Relaxed structures from a DFT study of interstitial O in amorphous InGaZnO4 of low density (5.24 g/cm³)

They can include metastable forms and reference structures, such as a clean host or a free molecule. Learned potentials proposed many of the starting structures, and made any amorphous part.

A periodic cell (Ga24In24O97Zn24), relaxed in r2SCAN:
169
Lattice="13.1051 0 0 0 13.1051 0 0 0 13.1051" pbc="T T T"
Zn 5.104 1.98 0.043
O 0.575 0.565 0.058
Zn 10.695 4.526 0.14
Ga 9.695 7.637 0.123
O 0.374 10.529 0.225
O 5.235 4.064 0.3
O 1.317 5.424 0.33
O 11.422 8.175 0.349
Ga 4.897 11.092 0.408
O 3.134 11.882 0.431
O 9.324 5.88 0.507
O 5.722 9.412 0.479
Zn 7.662 10.142 0.517
In 2.509 7.132 0.599
O 3.273 1.709 0.708
Zn 12.547 12.149 0.817
O 10.849 0.1 0.999
O 6.629 6.641 1.131
O 8.748 8.739 1.252
O 8.192 11.871 1.28
O 6.398 2.006 1.562
O 10.195 3.23 1.634
Ga 0.503 4.408 1.661
O 2.415 12.074 1.675
In 1.694 1.085 1.836
O 11.982 5.405 1.756
Zn 5.493 8.006 1.843
Ga 8.112 5.955 1.896
O 1.207 8.213 1.941
O 0.276 2.605 1.956
Ga 5.612 3.687 2.043
Zn 11.589 1.847 2.093
In 12.45 7.434 2.059
In 6.514 12.999 2.131
Zn 1.133 10.223 2.182
O 3.771 7 2.268
O 5.106 11.413 2.33
Ga 9.581 12.667 2.325
In 8.394 2.626 2.492
O 7.255 4.402 2.572
Zn 9.895 9.32 2.626
O 0.01 11.769 2.66
O 8.243 0.691 3.108
O 4.367 3.761 3.349
O 1.268 5.054 3.259
In 10.755 4.654 3.359
O 9.18 6.185 3.376
O 10.076 11.181 3.416
O 10.897 0.753 3.547
Zn 3.212 5.354 3.452
O 11.362 8.444 3.463
O 2.546 10.123 3.541
O 2.382 0.69 3.715
In 3.534 12.042 3.695
O 5.561 8.57 3.78
In 3.328 8.316 3.913
O 5.312 0.56 3.971
Zn 5.788 10.437 4.02
O 7.275 11.57 4.199
O 12.052 3.297 4.34
O 9.185 3.424 4.305
In 12.014 12.218 4.268
O 8.704 8.866 4.432
Zn 8.09 4.968 4.686
Ga 8.799 10.713 4.71
Ga 0.412 4.334 4.768
In 4.533 2.298 4.893
O 11.747 5.9 4.856
Zn 7.016 7.94 4.938
O 3.333 6.589 4.987
In 10.316 7.483 5.038
Zn 10.564 2.018 5.057
In 7.099 0.335 5.219
O 1.865 3.148 5.237
Ga 1.624 1.312 5.263
O 6.668 6.044 5.384
O 4.397 10.996 5.357
O 0.121 0.41 5.621
O 6.59 2.347 5.9
O 9.023 0.808 5.953
Zn 4.781 5.887 5.984
O 11.48 11.629 6.123
O 3.236 1.036 6.174
O 9.354 5.886 6.185
O 4.25 3.951 6.293
O 8.801 10.999 6.494
O 0.414 4.699 6.632
In 11.243 4.845 6.648
O 10.477 2.963 6.847
Ga 2.399 3.988 6.89
O 7.375 8.331 6.953
O 10.492 8.578 6.975
Zn 9.913 12.531 6.969
O 6.215 12.613 6.982
In 8.498 2.531 7.122
Ga 4.756 11.471 7.066
Ga 12.763 12.597 7.23
Zn 5.674 3.328 7.426
In 7.662 6.217 7.378
Ga 8.846 9.399 7.384
O 2.637 5.564 7.823
O 5.41 6.52 7.84
O 0.276 10.934 7.865
Ga 2.774 0.882 7.954
O 7.364 4.178 8.035
In 12.213 9.298 7.97
Zn 0.616 5.945 8.178
Zn 5.611 8.383 8.161
O 11.231 0.052 8.279
O 1.044 0.295 8.332
O 2.367 2.72 8.321
O 0.546 7.853 8.3
O 5.216 10.192 8.325
O 3.725 12.424 8.338
Ga 6.291 0.408 8.545
O 11.505 5.674 8.545
O 5.08 1.823 8.578
O 7.96 1.144 8.662
Ga 3.991 5.919 8.976
O 8.486 10.064 9.047
O 12.433 2.862 9.175
O 8.58 6.625 9.264
Ga 11.332 1.427 9.436
Zn 1.195 11.715 9.377
Ga 1.081 3.17 9.569
Zn 6.683 10.441 9.685
O 9.881 2.629 9.797
Zn 11.091 4.16 9.782
O 4.893 4.492 9.755
O 3.561 7.531 9.793
Zn 7.008 4.64 9.938
In 10.639 7 9.91
O 11.201 9.01 9.877
O 1.032 4.978 9.957
In 1.576 8.085 10.108
O 6.189 12.419 10.08
Ga 5.098 2.722 10.206
O 6.283 8.496 10.233
Zn 4.222 11.916 10.161
Ga 8.35 1.829 10.352
O 0.847 10.063 10.497
Ga 7.642 7.366 10.673
O 6.908 2.868 10.787
In 9.54 10.125 10.77
O 2.381 12.364 10.822
O 11.626 0.886 11.197
O 1.286 2.285 11.157
O 10.996 5.431 11.292
O 0.015 7.43 11.318
O 4.459 1.543 11.372
O 6.948 5.856 11.428
O 9.162 8.071 11.496
In 4.589 8.497 11.519
O 8.582 0.462 11.576
O 4.345 10.612 11.622
In 0.046 5.383 11.731
O 7.692 10.718 11.678
Ga 7.122 12.472 11.781
In 12.359 9.374 11.919
In 2.571 0.916 12.034
O 10.897 11 11.98
Ga 12.84 1.901 12.132
In 2.089 10.67 12.114
O 2.518 8.611 12.2
Zn 10.357 12.9 12.22
O 4.335 6.75 12.583
O 12.345 3.585 12.672
Ga 5.776 5.7 12.851
O 5.86 12.676 13.095

A periodic cell (Ga24In24O97Zn24), relaxed in HSE06:
169
Lattice="13.1051 0 0 0 13.1051 0 0 0 13.1051" pbc="T T T"
Zn 5.097 2.019 0.033
O 0.587 0.574 0.065
Zn 10.697 4.521 0.138
Ga 9.676 7.639 0.116
O 0.376 10.532 0.205
O 5.219 4.083 0.325
O 1.329 5.416 0.348
O 11.4 8.173 0.33
Ga 4.894 11.112 0.404
O 3.124 11.87 0.445
O 9.322 5.882 0.502
O 5.716 9.439 0.493
Zn 7.656 10.151 0.518
In 2.486 7.15 0.596
O 3.273 1.704 0.68
Zn 12.57 12.152 0.832
O 10.851 0.08 0.996
O 6.621 6.636 1.152
O 8.749 8.747 1.244
O 8.178 11.876 1.29
O 6.398 2.017 1.552
O 10.195 3.235 1.633
Ga 0.518 4.424 1.692
O 2.421 12.083 1.66
In 1.716 1.108 1.818
O 11.99 5.406 1.764
Zn 5.482 8.014 1.838
O 0.293 2.615 1.931
Ga 8.112 5.945 1.887
O 1.163 8.204 1.909
In 12.417 7.439 2.031
Zn 11.598 1.87 2.11
Ga 5.616 3.686 2.056
In 6.518 13.023 2.12
Zn 1.117 10.195 2.189
O 3.744 7.035 2.27
O 5.103 11.457 2.332
Ga 9.579 12.665 2.314
In 8.402 2.633 2.483
O 7.262 4.394 2.562
Zn 9.879 9.323 2.638
O 13.094 11.719 2.668
O 8.252 0.706 3.081
O 1.271 5.045 3.291
O 4.379 3.77 3.365
In 10.753 4.666 3.357
O 9.178 6.184 3.361
O 10.064 11.186 3.412
O 10.904 0.757 3.543
Zn 3.211 5.375 3.458
O 11.344 8.417 3.451
O 2.557 10.109 3.532
O 2.375 0.676 3.692
In 3.51 12.031 3.674
O 5.57 8.6 3.783
In 3.364 8.33 3.928
O 5.34 0.594 3.97
Zn 5.785 10.476 4.008
O 7.288 11.582 4.221
O 12.048 3.302 4.307
O 9.186 3.438 4.283
In 12.017 12.233 4.256
O 8.715 8.874 4.451
Zn 8.1 4.989 4.675
Ga 8.809 10.724 4.721
Ga 0.396 4.327 4.786
In 4.565 2.305 4.901
O 11.721 5.893 4.869
Zn 7.019 7.947 4.937
Zn 10.544 2.035 5.042
O 3.352 6.615 4.99
In 10.32 7.489 5.041
In 7.099 0.346 5.213
Ga 1.634 1.302 5.244
O 1.834 3.138 5.262
O 4.389 11.035 5.346
O 6.666 6.051 5.384
O 0.155 0.374 5.61
O 9.009 0.821 5.949
O 6.598 2.353 5.906
Zn 4.778 5.879 5.992
O 11.462 11.661 6.091
O 3.24 1.051 6.162
O 9.342 5.912 6.182
O 4.248 3.94 6.293
O 8.814 10.99 6.504
O 0.385 4.702 6.637
In 11.221 4.859 6.654
O 10.447 2.992 6.827
Ga 2.405 3.958 6.898
O 7.383 8.323 6.959
O 10.506 8.575 6.979
Zn 9.908 12.545 6.964
O 6.227 12.624 6.978
In 8.489 2.53 7.123
Ga 4.768 11.488 7.055
Ga 12.747 12.572 7.215
Zn 5.68 3.331 7.432
In 7.649 6.214 7.365
Ga 8.856 9.39 7.378
O 2.64 5.526 7.835
O 5.398 6.529 7.838
Ga 2.75 0.855 7.929
O 0.205 10.904 7.883
O 7.373 4.185 8.024
In 12.215 9.236 8.016
Zn 0.627 5.927 8.182
Zn 5.621 8.391 8.158
O 11.232 0.059 8.269
O 1.043 0.244 8.307
O 2.353 2.688 8.32
O 0.565 7.83 8.34
O 5.231 10.204 8.302
O 3.742 12.437 8.326
Ga 6.309 0.411 8.542
O 11.461 5.668 8.546
O 5.118 1.829 8.584
O 7.973 1.155 8.666
Ga 3.993 5.916 8.977
O 8.504 10.025 9.052
O 12.441 2.838 9.17
O 8.518 6.594 9.279
Ga 11.338 1.412 9.446
Zn 1.162 11.692 9.38
Ga 1.08 3.157 9.571
O 4.903 4.488 9.74
Zn 6.699 10.445 9.673
O 9.901 2.618 9.825
Zn 11.125 4.145 9.797
O 3.556 7.509 9.819
Zn 7.018 4.649 9.941
In 10.556 6.956 9.901
O 11.204 8.926 9.905
O 1.007 4.958 9.965
In 1.594 8.078 10.137
O 6.203 12.417 10.07
Ga 5.122 2.724 10.2
O 6.26 8.51 10.239
Zn 4.224 11.919 10.152
Ga 8.363 1.829 10.358
O 0.858 10.044 10.501
Ga 7.599 7.368 10.684
O 6.928 2.877 10.785
In 9.545 10.088 10.77
O 2.379 12.361 10.821
O 11.646 0.867 11.197
O 1.288 2.27 11.152
O 11.019 5.449 11.287
O 4.457 1.566 11.366
O 6.914 5.865 11.442
O 0.125 7.432 11.427
O 9.126 8.054 11.492
In 4.584 8.514 11.533
O 8.584 0.457 11.572
O 4.349 10.624 11.621
In 0.06 5.384 11.746
O 7.713 10.719 11.671
Ga 7.131 12.464 11.774
In 12.373 9.356 11.927
O 10.911 10.978 11.93
In 2.579 0.918 12.013
Ga 12.846 1.895 12.132
In 2.089 10.68 12.113
O 2.552 8.645 12.227
Zn 10.368 12.881 12.213
O 12.332 3.581 12.629
O 4.334 6.782 12.612
Ga 5.757 5.714 12.87
O 5.874 12.673 13.086

A periodic cell (Ga24In24O97Zn24, charge -1, net moment 1 μB), relaxed in r2SCAN:
169
Lattice="13.1051 0 0 0 13.1051 0 0 0 13.1051" pbc="T T T"
O 5.762 12.662 0.04
Zn 5.074 1.8 0.124
Ga 9.668 7.643 0.093
Zn 10.731 4.548 0.157
O 5.194 4.029 0.298
O 1.386 5.368 0.325
O 0.288 10.479 0.28
O 11.383 8.184 0.41
O 9.34 5.88 0.517
O 5.68 9.472 0.513
Zn 7.617 10.126 0.454
Ga 4.693 11.099 0.521
In 2.497 7.134 0.563
O 3.261 1.348 0.743
Zn 12.447 12.098 0.693
O 2.883 11.398 0.855
O 10.83 0.033 0.951
O 6.594 6.602 1.161
O 8.699 8.726 1.228
O 8.157 11.862 1.225
O 6.401 1.967 1.584
O 10.265 3.25 1.655
Ga 0.584 4.39 1.679
In 1.586 0.777 1.799
O 12.058 5.416 1.756
Zn 5.494 8.02 1.818
O 0.434 2.563 1.865
Ga 8.11 5.952 1.886
Ga 5.647 3.673 2.016
In 12.522 7.467 2.049
O 1.297 8.248 1.997
Zn 1.428 10.349 1.987
O 3.776 7.008 2.239
Ga 9.593 12.627 2.243
In 6.545 12.967 2.174
Zn 11.753 2.049 2.362
O 5.103 11.446 2.434
In 8.459 2.601 2.464
O 7.306 4.359 2.524
O 0.33 12.155 2.498
Zn 9.916 9.255 2.566
O 8.321 0.67 3.08
In 10.756 4.705 3.341
O 1.308 5.074 3.273
O 10.164 11.162 3.323
O 4.44 3.785 3.363
Zn 3.259 5.377 3.443
O 9.168 6.188 3.376
O 10.96 0.77 3.547
O 11.382 8.418 3.456
O 2.54 0.67 3.624
O 2.556 10.253 3.586
In 3.276 8.361 3.826
O 5.559 8.564 3.758
In 3.676 12.079 3.892
Zn 5.883 10.399 4.023
O 5.424 0.558 4.054
In 12.174 12.282 4.147
O 12.102 3.28 4.193
O 7.35 11.571 4.151
O 9.219 3.412 4.287
O 8.734 8.854 4.371
Ga 8.889 10.699 4.636
Zn 8.108 4.936 4.686
Ga 0.404 4.362 4.762
In 4.697 2.345 4.911
O 11.759 5.871 4.861
Zn 7.033 7.913 4.88
O 3.333 6.651 4.953
Zn 10.53 1.978 5.07
In 10.343 7.499 5.055
Ga 1.772 1.346 5.168
O 1.875 3.183 5.23
In 7.203 0.294 5.283
O 6.668 6.013 5.345
O 4.515 10.933 5.435
O 0.309 0.383 5.517
O 9.103 0.748 6.04
O 6.666 2.335 5.953
Zn 4.77 5.938 5.96
O 11.604 11.66 5.982
O 3.346 1.073 6.136
O 9.355 5.898 6.173
O 4.295 3.981 6.298
O 8.792 10.957 6.416
O 0.404 4.725 6.629
In 11.234 4.872 6.68
O 10.509 2.976 6.799
Ga 2.429 4.019 6.869
O 7.358 8.31 6.868
O 10.483 8.558 6.985
Zn 10.022 12.37 7.04
O 6.29 12.608 7.035
Ga 4.848 11.456 7.129
Ga 12.9 12.61 7.129
In 8.561 2.489 7.209
In 7.641 6.21 7.344
Ga 8.83 9.385 7.341
Zn 5.709 3.362 7.463
O 2.641 5.608 7.782
O 5.402 6.554 7.809
O 0.343 10.958 7.844
Ga 2.869 0.93 7.93
O 7.411 4.172 8.022
O 11.413 0.232 8.091
Zn 0.63 6.032 8.142
In 12.083 9.47 8.101
Zn 5.669 8.405 8.16
O 1.16 0.307 8.278
O 2.392 2.762 8.298
O 3.836 12.485 8.347
O 0.43 7.918 8.37
O 5.243 10.197 8.406
Ga 6.261 0.421 8.599
O 5.082 1.866 8.617
O 11.443 5.667 8.571
O 7.944 1.13 8.72
O 10.439 11.11 8.691
Ga 3.987 5.966 8.961
O 8.354 9.666 9.08
O 12.443 2.916 9.17
O 8.465 6.508 9.306
Ga 11.37 1.458 9.389
Zn 1.196 11.742 9.381
Ga 1.095 3.225 9.531
O 9.87 2.626 9.726
O 4.936 4.549 9.709
Zn 11.092 4.163 9.829
O 3.513 7.548 9.791
Zn 6.68 10.418 9.811
Zn 7.108 4.711 9.936
O 1.04 5.029 9.926
In 10.513 6.962 9.908
O 11.257 8.871 10.025
In 1.534 8.126 10.133
O 6.175 12.446 10.136
Ga 5.142 2.805 10.244
Zn 4.22 11.886 10.169
O 6.212 8.469 10.269
Ga 8.355 1.836 10.386
O 0.815 10.111 10.546
In 9.641 10.249 10.575
Ga 7.604 7.398 10.709
O 6.953 2.94 10.786
O 2.389 12.384 10.829
O 1.249 2.344 11.135
O 11.58 0.9 11.153
O 11.01 5.45 11.313
O 4.434 1.665 11.406
O 6.949 5.869 11.483
O 0.166 7.424 11.533
O 9.142 8.076 11.477
In 4.538 8.521 11.533
O 4.326 10.633 11.632
O 7.74 10.752 11.617
O 8.525 0.505 11.653
In 0.078 5.368 11.735
Ga 7.077 12.468 11.855
In 2.539 0.983 11.963
In 12.326 9.329 11.954
O 10.882 10.994 12.004
Ga 12.805 1.893 12.116
O 2.518 8.651 12.217
In 2.067 10.724 12.168
Zn 10.308 12.887 12.184
O 12.331 3.578 12.639
O 4.319 6.743 12.568
Ga 5.742 5.675 12.858
O 0.555 0.493 13.037

A periodic cell (Ga24In24O97Zn24, charge -1, net moment 1 μB), relaxed in HSE06:
169
Lattice="13.1051 0 0 0 13.1051 0 0 0 13.1051" pbc="T T T"
O 5.756 12.642 0.027
Zn 5.038 1.833 0.132
Ga 9.666 7.648 0.087
Zn 10.741 4.548 0.154
O 0.288 10.493 0.246
O 5.175 4.045 0.327
O 1.387 5.397 0.33
O 11.379 8.189 0.379
Zn 7.601 10.111 0.446
O 9.346 5.889 0.51
O 5.681 9.479 0.535
Ga 4.701 11.089 0.518
In 2.494 7.157 0.579
O 3.244 1.306 0.736
Zn 12.472 12.113 0.706
O 2.895 11.33 0.844
O 10.808 13.069 0.933
O 6.587 6.583 1.19
O 8.703 8.726 1.218
O 8.11 11.844 1.225
O 6.381 1.966 1.576
O 10.284 3.276 1.664
Ga 0.603 4.431 1.698
In 1.574 0.816 1.81
O 12.074 5.441 1.772
Zn 5.493 8.019 1.82
O 0.462 2.606 1.888
Ga 8.119 5.935 1.873
O 1.256 8.262 1.942
Ga 5.663 3.669 2.03
In 12.499 7.496 2.02
Zn 1.44 10.333 1.976
Ga 9.559 12.589 2.197
In 6.534 12.993 2.162
O 3.755 7.06 2.263
Zn 11.785 2.124 2.427
O 5.097 11.481 2.442
In 8.496 2.603 2.463
O 7.334 4.334 2.493
O 0.347 12.172 2.501
Zn 9.891 9.259 2.581
O 8.337 0.676 3.019
In 10.763 4.744 3.345
O 1.33 5.083 3.297
O 10.148 11.172 3.313
O 4.47 3.803 3.386
O 9.164 6.195 3.362
O 11.367 8.411 3.44
Zn 3.275 5.409 3.457
O 2.544 0.665 3.62
O 10.99 0.811 3.557
O 2.567 10.239 3.596
O 5.584 8.594 3.768
In 3.344 8.392 3.88
In 3.66 12.073 3.881
Zn 5.891 10.44 4.014
O 5.442 0.579 4.059
In 12.182 12.325 4.131
O 12.106 3.33 4.194
O 7.369 11.593 4.172
O 9.232 3.432 4.269
O 8.746 8.871 4.387
Ga 8.904 10.719 4.648
Zn 8.136 4.96 4.687
Ga 0.418 4.374 4.776
In 4.722 2.351 4.917
O 11.736 5.899 4.875
Zn 7.048 7.911 4.884
O 3.373 6.68 4.971
Zn 10.506 1.993 5.075
In 10.353 7.521 5.059
Ga 1.787 1.343 5.166
In 7.185 0.293 5.3
O 1.863 3.178 5.254
O 6.68 6.014 5.353
O 4.512 10.961 5.429
O 0.342 0.364 5.514
O 11.595 11.691 5.943
O 9.078 0.762 6.032
O 6.665 2.329 5.967
Zn 4.788 5.923 5.977
O 3.354 1.089 6.138
O 9.352 5.925 6.17
O 4.306 3.966 6.304
O 8.806 10.955 6.427
O 0.375 4.733 6.626
In 11.223 4.888 6.675
O 10.471 3.011 6.792
Ga 2.454 3.982 6.879
O 7.368 8.296 6.873
O 10.491 8.573 6.97
Zn 10.027 12.39 7.024
O 6.288 12.603 7.045
Ga 4.847 11.455 7.131
Ga 12.883 12.6 7.117
In 8.55 2.484 7.218
In 7.649 6.201 7.347
Ga 8.831 9.379 7.338
Zn 5.715 3.349 7.48
O 2.65 5.568 7.783
O 5.405 6.548 7.818
O 0.283 10.942 7.847
Ga 2.852 0.903 7.918
O 7.417 4.173 8.021
O 11.417 0.253 8.069
Zn 0.649 6.016 8.129
In 12.091 9.415 8.105
Zn 5.698 8.402 8.154
O 1.162 0.262 8.265
O 2.378 2.731 8.3
O 3.837 12.482 8.344
O 0.453 7.901 8.362
O 5.237 10.189 8.394
Ga 6.266 0.413 8.606
O 5.099 1.859 8.635
O 11.403 5.663 8.568
O 7.941 1.133 8.723
O 10.417 11.104 8.704
Ga 3.992 5.95 8.957
O 8.345 9.657 9.07
O 12.449 2.904 9.179
O 8.449 6.492 9.316
Ga 11.376 1.449 9.385
Zn 1.176 11.718 9.378
Ga 1.095 3.218 9.538
O 9.876 2.607 9.742
O 4.936 4.534 9.706
Zn 11.094 4.151 9.819
O 3.49 7.51 9.8
Zn 6.673 10.406 9.812
Zn 7.103 4.702 9.945
O 1.033 5.016 9.933
In 10.498 6.934 9.926
O 11.244 8.836 10.005
In 1.525 8.107 10.134
O 6.169 12.438 10.137
Zn 4.215 11.874 10.171
Ga 5.149 2.796 10.251
O 6.199 8.453 10.271
Ga 8.359 1.825 10.391
O 0.824 10.089 10.535
In 9.623 10.2 10.569
Ga 7.587 7.385 10.709
O 6.958 2.93 10.789
O 2.385 12.365 10.843
O 11.593 0.895 11.147
O 1.255 2.322 11.127
O 11.02 5.436 11.311
O 4.404 1.694 11.418
O 6.926 5.868 11.494
O 0.143 7.42 11.508
O 9.127 8.057 11.471
In 4.512 8.499 11.505
O 8.52 0.486 11.644
O 4.323 10.598 11.616
O 7.738 10.741 11.607
In 0.085 5.375 11.736
In 12.327 9.335 11.936
O 10.88 10.968 11.945
Ga 7.076 12.452 11.854
In 2.528 0.964 11.961
Ga 12.806 1.9 12.105
O 2.503 8.626 12.194
In 2.075 10.695 12.159
Zn 10.32 12.863 12.159
O 12.351 3.587 12.629
O 4.329 6.774 12.611
Ga 5.733 5.681 12.878
O 0.549 0.526 13.058

A periodic cell (Ga24In24O97Zn24, charge -2), relaxed in r2SCAN:
169
Lattice="13.1051 0 0 0 13.1051 0 0 0 13.1051" pbc="T T T"
O 5.749 12.677 0.041
Zn 5.091 1.819 0.117
Ga 9.644 7.629 0.081
Zn 10.745 4.541 0.167
O 5.233 4.042 0.29
O 1.407 5.35 0.337
O 0.255 10.488 0.279
O 11.353 8.191 0.415
Zn 7.605 10.114 0.422
O 9.339 5.867 0.532
O 5.659 9.483 0.53
Ga 4.674 11.113 0.523
In 2.474 7.141 0.59
O 3.274 1.362 0.729
Zn 12.451 12.116 0.709
O 2.858 11.428 0.866
O 10.808 13.089 0.919
O 6.579 6.593 1.202
O 8.674 8.716 1.21
O 8.13 11.854 1.201
O 6.404 1.971 1.591
O 10.289 3.245 1.662
Ga 0.605 4.389 1.696
In 1.609 0.763 1.785
O 12.07 5.408 1.756
Zn 5.483 8.026 1.83
O 0.473 2.562 1.883
Ga 8.111 5.954 1.899
Ga 5.663 3.687 2.015
In 12.502 7.467 2.037
O 1.268 8.262 2.003
Zn 1.417 10.346 1.994
Ga 9.575 12.597 2.211
In 6.538 12.968 2.179
O 3.759 7.033 2.269
Zn 11.799 2.081 2.419
O 5.08 11.458 2.437
In 8.479 2.594 2.46
O 7.324 4.351 2.534
O 0.338 12.156 2.5
Zn 9.894 9.242 2.554
O 8.335 0.661 3.056
O 1.321 5.094 3.284
O 10.149 11.159 3.312
O 4.45 3.795 3.36
In 10.761 4.702 3.351
O 9.18 6.182 3.382
O 11.369 8.411 3.444
O 10.975 0.779 3.542
Zn 3.273 5.391 3.46
O 2.545 0.684 3.62
O 2.554 10.259 3.596
O 5.559 8.572 3.78
In 3.294 8.379 3.865
In 3.671 12.09 3.91
Zn 5.88 10.409 4.018
O 5.43 0.557 4.063
O 7.344 11.584 4.114
In 12.168 12.281 4.141
O 12.124 3.285 4.192
O 9.23 3.399 4.284
O 8.729 8.855 4.305
Ga 8.868 10.684 4.631
Zn 8.11 4.919 4.692
Ga 0.4 4.4 4.773
In 4.715 2.35 4.913
O 11.786 5.862 4.859
Zn 7.054 7.944 4.913
O 3.342 6.659 4.978
In 10.333 7.498 5.048
Zn 10.524 1.952 5.087
Ga 1.764 1.366 5.16
O 1.873 3.202 5.236
In 7.221 0.283 5.293
O 6.682 6.025 5.343
O 4.516 10.94 5.445
O 0.319 0.377 5.51
O 6.678 2.337 5.938
Zn 4.795 5.962 5.979
O 11.611 11.638 5.964
O 9.113 0.735 6.058
O 3.34 1.083 6.131
O 9.37 5.861 6.148
O 4.312 3.992 6.291
O 8.703 10.97 6.392
O 0.412 4.74 6.645
In 11.242 4.88 6.692
O 10.521 2.981 6.793
Ga 2.453 4.031 6.868
O 7.462 8.334 6.854
O 10.51 8.492 6.931
O 6.274 12.638 7.04
Ga 4.853 11.469 7.139
Zn 10.037 12.292 7.085
Ga 12.884 12.612 7.128
In 8.577 2.483 7.221
In 7.684 6.235 7.333
Zn 5.736 3.382 7.455
Ga 8.991 9.509 7.493
O 2.667 5.617 7.784
O 5.421 6.612 7.808
O 0.344 10.965 7.843
Ga 2.853 0.935 7.922
O 11.401 0.267 8.038
O 7.433 4.179 7.999
Zn 0.661 6.05 8.137
Zn 5.837 8.468 8.101
In 12.06 9.471 8.083
O 1.15 0.32 8.281
O 2.4 2.771 8.294
O 0.434 7.926 8.364
O 5.244 10.215 8.413
O 3.836 12.505 8.352
O 10.3 10.76 8.469
Ga 6.253 0.435 8.614
O 5.103 1.899 8.621
O 11.424 5.657 8.59
O 7.944 1.127 8.734
Ga 4.014 6.017 8.958
O 12.451 2.918 9.172
O 8.195 9.355 9.186
O 8.451 6.432 9.327
Ga 11.379 1.454 9.356
Zn 1.188 11.743 9.377
Ga 1.099 3.234 9.522
O 9.876 2.623 9.716
O 4.967 4.591 9.695
Zn 11.098 4.153 9.84
O 3.451 7.524 9.848
Zn 7.158 4.763 9.942
O 1.037 5.034 9.925
In 10.494 6.933 9.94
Zn 6.631 10.383 9.885
In 1.491 8.125 10.15
O 11.303 8.807 10.051
O 6.159 12.461 10.149
Ga 5.17 2.853 10.237
Zn 4.212 11.885 10.172
O 6.104 8.45 10.303
Ga 8.36 1.85 10.391
In 9.642 10.215 10.425
Ga 7.594 7.482 10.636
O 0.807 10.118 10.558
O 6.981 2.986 10.783
O 2.379 12.397 10.827
O 11.585 0.89 11.127
O 1.254 2.348 11.124
O 11.023 5.426 11.339
O 4.447 1.716 11.399
O 6.948 5.945 11.482
O 9.149 8.045 11.467
O 0.188 7.414 11.604
In 4.481 8.512 11.563
O 4.304 10.646 11.648
O 7.732 10.761 11.6
O 8.52 0.521 11.661
In 0.094 5.354 11.748
In 2.56 1.004 11.946
O 10.837 10.978 11.892
Ga 7.078 12.475 11.864
In 12.29 9.331 11.954
Ga 12.806 1.881 12.096
Zn 10.307 12.851 12.142
In 2.042 10.745 12.178
O 2.498 8.679 12.273
O 12.348 3.56 12.649
O 4.3 6.743 12.622
Ga 5.756 5.703 12.851
O 0.561 0.495 13.031
